Relaxed point defects in GeAsSe (Pnna)

Each is one defect in a periodic cell, named by the atoms that it adds and removes. Nearby atoms may have rearranged, and its site needn't be the most stable one. Unless it was free, the lattice is the bulk crystal's, which may come from another functional.

One interstitial S atom (As16Ge16SSe16, charge +1, atomic moments summing to 0.6 μB), loosely relaxed in r2SCAN+rVV10:
49
Lattice="10.1708 0 0 0 10.188 0 0 0 11.9067" pbc="T T T"
S 1.967 6.129 0.315
Se 7.187 1.635 1.326
Se 5.442 8.555 1.258
Se 0.32 8.671 1.28
Se 2.2 1.613 1.382
As 8.113 5.885 1.538
As 9.86 4.149 1.598
As 4.804 4.065 1.666
As 3.08 5.724 2.098
Ge 1.238 0.014 2.824
Ge 6.339 10.16 2.774
Ge 9.145 7.616 2.941
Ge 8.661 2.511 2.998
Ge 4.14 7.718 3.039
Ge 3.601 2.467 3.109
Ge 6.458 5.078 3.2
Ge 1.159 4.915 3.424
As 9.726 0.838 4.437
As 2.908 9.292 4.432
As 7.996 9.261 4.365
As 4.719 0.798 4.477
Se 7.312 3.496 4.703
Se 0.355 6.717 4.692
Se 5.507 6.678 4.676
Se 2.191 3.36 4.839
Se 7.805 6.63 7.127
Se 9.722 3.366 7.177
Se 2.938 6.669 7.156
Se 4.703 3.461 7.275
As 2.152 0.928 7.427
As 0.393 9.368 7.402
As 7.225 0.897 7.509
As 5.485 9.33 7.482
Ge 8.763 5.035 8.543
Ge 3.82 5.117 8.699
Ge 1.493 7.675 8.764
Ge 0.987 2.515 8.889
Ge 6.539 7.624 8.895
Ge 3.783 0.03 9.043
Ge 6.102 2.527 8.972
Ge 8.901 10.174 9.072
As 0.225 6.029 10.05
As 2.006 4.349 10.204
As 7.202 4.259 10.309
As 5.435 5.971 10.347
Se 8.032 8.523 10.522
Se 2.884 8.593 10.478
Se 4.636 1.599 10.595
Se 9.801 1.565 10.594

One interstitial Ni atom (As16Ge16NiSe16, charge +2, atomic moments summing to 1.7 μB), loosely relaxed in r2SCAN+rVV10:
49
Lattice="10.1708 0 0 0 10.188 0 0 0 11.9067" pbc="T T T"
Ni 4.736 1.143 0.985
Se 5.234 8.841 1.193
Se 7.251 1.404 1.262
Se 0.512 8.538 1.291
Se 2.334 1.583 1.382
As 8.113 5.927 1.446
As 9.795 4.146 1.536
As 2.936 5.882 1.499
As 4.707 4.164 1.628
Ge 1.295 10.151 2.835
Ge 9.211 7.582 2.908
Ge 3.92 7.657 2.916
Ge 6.409 10.057 2.89
Ge 8.604 2.544 2.964
Ge 6.435 5.14 3.085
Ge 3.645 2.591 3.186
Ge 1.27 5.046 3.169
As 9.757 0.888 4.372
As 8.114 9.203 4.406
As 4.727 0.808 4.502
Se 5.532 6.833 4.468
As 2.911 9.279 4.468
Se 7.244 3.536 4.622
Se 2.141 3.506 4.742
Se 0.343 6.621 4.65
Se 2.929 6.673 7.234
Se 4.746 3.46 7.34
Se 9.737 3.463 7.29
Se 7.892 6.649 7.257
As 2.121 0.908 7.503
As 0.368 9.337 7.468
As 5.512 9.345 7.529
As 7.271 0.902 7.567
Ge 8.857 5.1 8.745
Ge 3.803 5.107 8.762
Ge 1.486 7.653 8.852
Ge 1.014 2.564 8.958
Ge 6.207 2.58 8.995
Ge 6.561 7.65 8.958
Ge 3.775 10.17 9.072
Ge 8.929 10.179 9.154
As 2.075 4.295 10.338
As 0.354 6.035 10.297
As 7.192 4.302 10.418
As 5.425 6.009 10.387
Se 4.496 1.742 10.55
Se 2.88 8.592 10.558
Se 8.002 8.578 10.614
Se 9.835 1.578 10.653

One interstitial Ni atom (As16Ge16NiSe16, charge +4), loosely relaxed in r2SCAN+rVV10:
49
Lattice="10.1708 0 0 0 10.188 0 0 0 11.9067" pbc="T T T"
As 9.468 4.772 0.703
Se 1.919 1.628 1.338
As 7.649 6.411 1.329
Se 0.394 8.571 1.307
Se 7.362 1.721 1.38
As 3.168 6.074 1.383
Se 5.596 8.708 1.366
As 4.753 4.168 1.51
Ni 0.615 3.497 2.042
Ge 6.388 0.179 2.891
Ge 3.561 2.559 2.9
Ge 1.359 5.528 2.946
Ge 8.988 7.768 2.892
Ge 1.257 10.083 2.898
Ge 4.177 7.686 2.995
Ge 8.881 2.48 3.051
Ge 6.397 5.126 3.081
Se 1.808 3.544 4.232
As 4.631 1.002 4.444
As 3.006 9.304 4.434
As 7.963 9.33 4.48
As 9.788 0.767 4.554
Se 7.694 3.816 4.576
Se 0.168 6.675 4.557
Se 5.453 6.599 4.671
Se 9.987 3.399 7.334
Se 8.067 6.559 7.291
Se 4.719 3.423 7.374
As 7.204 0.785 7.541
Se 2.628 6.435 7.505
As 5.483 9.177 7.54
As 2.192 0.733 7.637
As 0.426 9.183 7.605
Ge 8.911 4.926 8.73
Ge 3.814 4.959 8.92
Ge 6.642 7.539 8.948
Ge 6.097 2.39 9.023
Ge 1.095 2.368 9.079
Ge 8.885 10.11 9.126
Ge 1.487 7.643 9.199
Ge 3.876 10.039 9.218
As 7.25 4.142 10.343
As 0.426 5.635 10.45
As 5.522 5.926 10.413
Se 9.707 1.521 10.649
As 2.24 3.963 10.561
Se 8.046 8.494 10.606
Se 4.712 1.487 10.725
Se 3.036 8.464 10.778

One interstitial Ni atom (As16Ge16NiSe16), loosely relaxed in r2SCAN+rVV10:
49
Lattice="10.1708 0 0 0 10.188 0 0 0 11.9067" pbc="T T T"
Se 2.179 1.53 1.26
Se 0.342 8.61 1.316
Se 5.467 8.591 1.298
Se 7.296 1.568 1.355
As 9.776 4.213 1.375
As 3.017 5.931 1.488
As 8.007 5.946 1.528
As 4.722 4.17 1.565
Ge 6.353 10.166 2.821
Ni 0.905 2.733 2.929
Ge 4.049 7.62 2.942
Ge 1.248 10.167 2.851
Ge 3.576 2.535 3
Ge 8.727 2.526 2.996
Ge 1.292 5.091 3.027
Ge 9.1 7.61 2.956
Ge 6.376 5.074 3.157
As 4.659 0.846 4.418
As 7.986 9.236 4.411
As 2.935 9.258 4.405
As 9.753 0.821 4.504
Se 0.36 6.61 4.582
Se 5.427 6.654 4.634
Se 7.331 3.517 4.651
Se 2.22 3.567 4.723
Se 7.975 6.677 7.242
Se 4.706 3.501 7.27
Se 9.816 3.509 7.268
Se 2.877 6.682 7.253
As 2.16 0.923 7.518
As 7.24 0.922 7.501
As 0.417 9.344 7.512
As 5.494 9.345 7.503
Ge 3.793 5.103 8.748
Ge 8.888 5.104 8.744
Ge 6.125 2.568 8.948
Ge 6.573 7.646 8.91
Ge 1.491 7.657 8.932
Ge 1.035 2.567 8.963
Ge 3.812 0.013 9.117
Ge 8.888 0.01 9.106
As 5.451 5.997 10.34
As 2.111 4.274 10.374
As 7.197 4.271 10.359
As 0.364 6.002 10.35
Se 4.719 1.603 10.614
Se 9.769 1.609 10.607
Se 2.908 8.603 10.602
Se 7.982 8.595 10.58

One interstitial Ni atom (As16Ge16NiSe16, charge +1, atomic moments summing to 0.9 μB), loosely relaxed in r2SCAN+rVV10:
49
Lattice="10.1708 0 0 0 10.188 0 0 0 11.9067" pbc="T T T"
Ni 1.294 6.159 0.305
Se 7.231 1.522 1.197
Se 0.403 8.295 1.222
Se 2.221 1.4 1.269
Se 5.443 8.472 1.27
As 9.906 4.235 1.533
As 8.026 5.81 1.515
As 4.674 4.063 1.571
As 2.962 5.787 1.85
Ge 1.361 9.951 2.732
Ge 6.354 10.118 2.71
Ge 8.748 2.408 2.819
Ge 3.549 2.391 2.98
Ge 9.085 7.467 2.958
Ge 4.144 7.556 3.035
Ge 6.392 4.911 3.142
Ge 1.225 4.949 3.37
As 9.809 0.709 4.256
As 8.007 9.203 4.3
As 4.721 0.772 4.388
As 2.982 9.183 4.43
Se 7.379 3.325 4.575
Se 5.543 6.531 4.646
Se 2.14 3.257 4.712
Se 0.273 6.613 4.726
Se 7.894 6.722 7.236
Se 2.927 6.773 7.192
Se 9.839 3.541 7.293
Se 4.667 3.561 7.323
As 7.219 0.991 7.548
As 5.498 9.392 7.539
As 0.41 9.534 7.46
As 2.208 1.051 7.562
Ge 8.75 5.094 8.682
Ge 3.816 5.238 8.754
Ge 1.495 7.808 8.784
Ge 6.075 2.614 9
Ge 1.057 2.661 9.035
Ge 6.591 7.726 8.962
Ge 8.903 0.122 9.132
Ge 3.817 0.059 9.156
As 0.302 6.145 10.103
As 7.172 4.308 10.399
As 2.084 4.491 10.377
As 5.459 6.07 10.38
Se 2.853 8.605 10.568
Se 8.063 8.647 10.59
Se 4.704 1.626 10.677
Se 9.78 1.707 10.662

One interstitial Ni atom (As16Ge16NiSe16, charge +3, atomic moments summing to 0.9 μB), loosely relaxed in r2SCAN+rVV10:
49
Lattice="10.1708 0 0 0 10.188 0 0 0 11.9067" pbc="T T T"
Ni 1.335 6.094 0.268
Se 7.159 1.533 1.145
Se 2.21 1.335 1.226
Se 0.413 8.188 1.201
Se 5.452 8.435 1.227
As 4.637 4 1.531
As 8.003 5.81 1.473
As 9.891 4.258 1.559
As 2.934 5.722 1.916
Ge 8.75 2.322 2.742
Ge 1.396 9.873 2.695
Ge 6.328 10.102 2.67
Ge 3.525 2.322 2.948
Ge 9.055 7.414 2.97
Ge 4.16 7.543 3.004
Ge 6.374 4.863 3.078
Ge 1.18 4.906 3.437
As 9.84 0.662 4.196
As 7.999 9.197 4.253
As 4.726 0.751 4.384
As 3 9.153 4.421
Se 7.469 3.328 4.497
Se 5.526 6.465 4.604
Se 2.151 3.21 4.709
Se 0.24 6.593 4.757
Se 2.886 6.803 7.181
Se 9.903 3.582 7.334
Se 7.913 6.755 7.27
Se 4.626 3.606 7.351
As 0.421 9.604 7.475
As 7.22 1.018 7.573
As 5.505 9.41 7.55
As 2.224 1.088 7.663
Ge 8.713 5.09 8.687
Ge 3.873 5.343 8.746
Ge 1.514 7.888 8.793
Ge 6.061 2.648 9.014
Ge 6.623 7.777 8.992
Ge 1.027 2.671 9.13
Ge 3.865 0.061 9.202
Ge 8.911 0.186 9.161
As 0.293 6.188 10.061
As 2.078 4.591 10.342
As 7.163 4.33 10.424
As 5.482 6.125 10.409
Se 2.891 8.594 10.599
Se 8.105 8.694 10.617
Se 4.674 1.689 10.694
Se 9.735 1.758 10.743

One interstitial Co atom (As16CoGe16Se16, charge +3, atomic moments summing to 2.1 μB), relaxed in r2SCAN+rVV10:
49
Lattice="10.1708 0 0 0 10.188 0 0 0 11.9067" pbc="T T T"
Co 3.798 10.169 0.26
Se 2.26 1.493 1.34
Se 7.204 1.561 1.3
Se 0.44 8.553 1.295
Se 5.342 8.645 1.342
As 9.771 4.182 1.523
As 8.04 5.911 1.494
As 4.7 4.19 1.595
As 2.949 5.906 1.57
Ge 6.348 0.024 2.869
Ge 9.121 7.594 2.921
Ge 1.232 10.132 2.869
Ge 8.636 2.54 2.951
Ge 3.656 2.545 3.084
Ge 1.242 5.048 3.143
Ge 3.953 7.574 3.067
Ge 6.381 5.093 3.157
As 9.723 0.876 4.398
As 8.023 9.248 4.383
As 4.681 0.841 4.506
As 2.891 9.275 4.476
Se 2.105 3.43 4.636
Se 7.276 3.507 4.649
Se 0.342 6.654 4.62
Se 5.518 6.73 4.632
Se 4.706 3.464 7.319
Se 9.81 3.533 7.267
Se 2.896 6.685 7.272
Se 8.01 6.712 7.277
As 2.085 0.917 7.411
As 5.589 9.336 7.393
As 7.326 0.924 7.53
As 0.358 9.323 7.489
Ge 3.809 5.105 8.779
Ge 8.913 5.125 8.756
Ge 3.839 0.023 8.866
Ge 1.072 2.581 8.937
Ge 6.223 2.601 8.925
Ge 1.426 7.625 8.877
Ge 6.59 7.677 8.925
Ge 8.93 0.012 9.163
As 5.48 6.001 10.349
As 2.124 4.275 10.395
As 7.222 4.282 10.387
As 0.384 6.005 10.381
Se 4.527 1.642 10.499
Se 3.108 8.575 10.451
Se 9.849 1.615 10.622
Se 7.918 8.679 10.642

One interstitial Co atom (As16CoGe16Se16, charge +1, atomic moments summing to 1.9 μB), loosely relaxed in r2SCAN+rVV10:
49
Lattice="10.1708 0 0 0 10.188 0 0 0 11.9067" pbc="T T T"
Co 4.767 1.156 1.074
Se 7.318 1.437 1.243
Se 5.277 8.771 1.199
Se 0.457 8.556 1.289
Se 2.279 1.569 1.372
As 2.949 5.894 1.513
As 8.113 5.896 1.476
As 9.819 4.139 1.558
As 4.709 4.18 1.594
Ge 1.292 10.144 2.829
Ge 6.399 10.096 2.832
Ge 3.974 7.646 2.907
Ge 9.19 7.581 2.917
Ge 8.624 2.524 2.973
Ge 3.648 2.565 3.11
Ge 6.418 5.113 3.101
Ge 1.291 5.055 3.174
As 9.748 0.844 4.375
As 8.066 9.202 4.395
As 2.929 9.26 4.437
As 4.719 0.807 4.462
Se 5.519 6.784 4.51
Se 7.251 3.52 4.631
Se 0.357 6.64 4.646
Se 2.196 3.516 4.723
Se 2.915 6.683 7.229
Se 4.751 3.497 7.311
Se 9.736 3.484 7.286
Se 7.904 6.671 7.271
As 2.131 0.924 7.482
As 0.383 9.348 7.491
As 5.493 9.355 7.541
As 7.243 0.921 7.569
Ge 3.792 5.109 8.751
Ge 8.847 5.103 8.757
Ge 1.02 2.569 8.942
Ge 1.483 7.649 8.868
Ge 6.152 2.584 9.007
Ge 6.549 7.659 8.965
Ge 3.763 0.015 9.089
Ge 8.908 0.002 9.145
As 2.082 4.283 10.346
As 0.355 6.019 10.307
As 7.191 4.29 10.426
As 5.423 5.996 10.378
Se 9.833 1.587 10.632
Se 4.526 1.721 10.59
Se 2.867 8.605 10.565
Se 7.988 8.594 10.617

One interstitial Co atom (As16CoGe16Se16, charge -1), loosely relaxed in r2SCAN+rVV10:
49
Lattice="10.1708 0 0 0 10.188 0 0 0 11.9067" pbc="T T T"
Se 2.113 1.544 1.051
Se 5.51 8.633 1.291
Se 0.26 8.712 1.284
Se 7.357 1.633 1.44
As 9.849 4.162 1.372
As 3.077 5.907 1.485
As 8.032 5.896 1.521
As 4.738 4.113 1.631
Ge 6.358 0.022 2.844
Ge 1.232 0.101 2.786
Co 1.095 2.668 2.895
Ge 4.081 7.631 2.907
Ge 9.088 7.614 2.91
Ge 3.426 2.543 3.002
Ge 1.347 5.041 3.005
Ge 8.865 2.522 3.082
Ge 6.413 5.051 3.172
As 2.891 9.259 4.319
As 4.591 0.867 4.367
As 7.973 9.206 4.407
Se 0.396 6.634 4.501
As 9.758 0.759 4.569
Se 5.437 6.66 4.619
Se 7.428 3.563 4.696
Se 2.108 3.595 4.841
Se 7.981 6.662 7.249
Se 4.687 3.496 7.276
Se 9.82 3.535 7.304
Se 2.848 6.67 7.28
As 2.151 0.924 7.54
As 7.206 0.907 7.454
As 0.424 9.329 7.515
As 5.458 9.332 7.482
Ge 3.773 5.088 8.769
Ge 8.881 5.112 8.789
Ge 6.13 2.56 8.933
Ge 6.552 7.639 8.89
Ge 1.013 2.558 8.996
Ge 1.482 7.658 8.971
Ge 3.81 0.009 9.131
Ge 8.854 0.004 9.06
As 5.444 5.995 10.34
As 2.099 4.264 10.414
As 7.18 4.258 10.376
As 0.357 6.004 10.402
Se 4.748 1.592 10.617
Se 9.695 1.596 10.588
Se 2.916 8.604 10.627
Se 7.958 8.6 10.556

One interstitial Co atom (As16CoGe16Se16, atomic moments summing to 1.1 μB), loosely relaxed in r2SCAN+rVV10:
49
Lattice="10.1708 0 0 0 10.188 0 0 0 11.9067" pbc="T T T"
Se 7.256 1.502 1.284
As 9.737 4.272 1.332
Se 0.344 8.639 1.306
Se 5.472 8.561 1.278
As 3.072 5.91 1.41
Se 2.005 1.714 1.469
As 4.778 4.139 1.537
As 7.996 5.983 1.554
Ge 6.379 10.108 2.806
Ge 8.62 2.461 2.938
Ge 1.314 5.167 2.931
Ge 4.056 7.586 2.914
Ge 1.241 10.132 2.901
Ge 3.665 2.531 3.03
Ge 9.119 7.63 2.966
Co 0.644 2.991 3.119
Ge 6.381 5.071 3.157
As 4.706 0.801 4.403
As 2.961 9.218 4.399
As 7.995 9.233 4.434
As 9.763 0.824 4.519
Se 7.269 3.454 4.63
Se 5.398 6.623 4.633
Se 0.449 6.663 4.552
Se 2.31 3.57 4.707
Se 7.975 6.663 7.225
Se 4.707 3.486 7.293
Se 9.829 3.509 7.253
Se 2.891 6.681 7.263
As 2.174 0.91 7.517
As 7.234 0.909 7.516
As 0.429 9.337 7.496
As 5.492 9.332 7.507
Ge 8.894 5.095 8.73
Ge 3.793 5.098 8.76
Ge 1.048 2.566 8.948
Ge 6.588 7.639 8.904
Ge 1.495 7.657 8.932
Ge 6.123 2.551 8.969
Ge 3.815 0.002 9.126
Ge 8.91 0.006 9.095
As 0.37 5.992 10.338
As 5.471 5.985 10.332
As 2.113 4.261 10.381
As 7.215 4.257 10.36
Se 4.701 1.595 10.63
Se 9.776 1.618 10.592
Se 2.915 8.593 10.608
Se 8.008 8.586 10.569

One interstitial Co atom (As16CoGe16Se16, charge +2, atomic moments summing to 2.7 μB), relaxed in r2SCAN+rVV10:
49
Lattice="10.1708 0 0 0 10.188 0 0 0 11.9067" pbc="T T T"
Co 3.808 10.181 0.241
Se 7.217 1.572 1.319
Se 0.449 8.549 1.304
Se 5.352 8.656 1.321
Se 2.269 1.487 1.358
As 9.804 4.168 1.539
As 8.079 5.903 1.503
As 4.715 4.182 1.58
As 2.961 5.898 1.554
Ge 6.365 0.016 2.866
Ge 9.164 7.584 2.934
Ge 1.261 10.106 2.88
Ge 8.654 2.536 2.965
Ge 3.955 7.585 3.039
Ge 3.677 2.539 3.076
Ge 6.399 5.087 3.137
Ge 1.266 5.058 3.158
As 9.741 0.863 4.4
As 8.04 9.238 4.378
As 4.702 0.837 4.499
As 2.923 9.269 4.49
Se 2.137 3.429 4.633
Se 7.289 3.516 4.649
Se 0.352 6.641 4.648
Se 5.521 6.733 4.595
Se 4.704 3.491 7.311
Se 9.789 3.525 7.289
Se 2.893 6.718 7.289
Se 7.978 6.686 7.273
As 2.059 0.935 7.411
As 5.581 9.339 7.4
As 7.297 0.938 7.511
As 0.338 9.334 7.492
Ge 3.793 5.115 8.778
Ge 8.876 5.112 8.775
Ge 3.814 0.03 8.854
Ge 6.205 2.611 8.922
Ge 1.398 7.634 8.881
Ge 6.578 7.673 8.923
Ge 1.033 2.576 8.954
Ge 8.897 0.028 9.153
As 2.097 4.286 10.38
As 7.196 4.279 10.418
As 0.354 6.016 10.391
As 5.459 6.012 10.351
Se 3.1 8.574 10.443
Se 4.512 1.652 10.48
Se 9.826 1.605 10.637
Se 7.95 8.636 10.614

One interstitial Co atom (As16CoGe16Se16, charge +4, atomic moments summing to 1 μB), loosely relaxed in r2SCAN+rVV10:
49
Lattice="10.1708 0 0 0 10.188 0 0 0 11.9067" pbc="T T T"
Co 3.037 10.037 0.186
Se 0.766 8.891 1.207
Se 4.996 8.952 1.158
Se 7.173 1.767 1.251
As 8.254 5.972 1.332
Se 2.361 1.734 1.523
As 9.919 4.181 1.518
As 4.811 4.294 1.632
As 3.008 5.96 1.558
Ge 6.265 0.14 2.693
Ge 9.338 7.691 2.723
Ge 8.651 2.644 2.941
Ge 1.296 0.185 2.995
Ge 3.939 7.723 3
Ge 6.559 5.305 3.057
Ge 3.833 2.7 3.23
Ge 1.335 5.105 3.168
As 8.014 9.26 4.09
As 9.621 0.942 4.411
Se 0.41 6.802 4.537
Se 5.647 6.962 4.473
As 2.964 9.407 4.534
As 4.815 0.895 4.551
Se 7.368 3.743 4.618
Se 2.25 3.603 4.745
Se 2.884 6.572 7.237
Se 9.691 3.358 7.345
Se 7.927 6.528 7.31
As 2.021 0.765 7.399
Se 4.699 3.327 7.418
As 5.649 9.232 7.438
As 0.271 9.192 7.466
As 7.306 0.866 7.701
Ge 3.778 5.022 8.787
Ge 8.811 4.967 8.829
Ge 1.362 7.485 8.816
Ge 3.805 10.041 8.817
Ge 1.047 2.454 8.94
Ge 6.584 7.553 8.986
Ge 6.111 2.464 9.117
Ge 8.951 10.062 9.242
As 2.078 4.173 10.366
As 0.335 5.912 10.373
As 5.413 5.912 10.405
Se 3.104 8.357 10.365
As 7.145 4.181 10.526
Se 4.238 1.432 10.553
Se 10.026 1.373 10.72
Se 7.96 8.506 10.706
